Relaxed crystal structures

Ni2SiP (Pbcm), relaxed in r2SCAN:
{"group": "Pbcm", "cell": {"a": 6.941, "b": 5.946, "c": 4.795}, "sites": [["Ni", "4c", 0.116, 0.25, 0], ["Ni", "4c", 0.6373, 0.25, 0], ["Si", "4d", 0.3812, 0.0936, 0.25], ["P", "4d", 0.1285, 0.5762, 0.25]]}

Ni2AsP (P21/c), relaxed in r2SCAN:
{"group": "P2_1/c", "cell": {"a": 6.114, "b": 4.936, "c": 7.09, "beta": 90.41}, "sites": [["Ni", "4e", 0.2158, 0.0097, 0.1008], ["Ni", "4e", 0.3157, 0.5152, 0.1052], ["P", "4e", 0.5616, 0.1817, 0.1139], ["As", "4e", 0.9352, 0.6889, 0.1219]]}
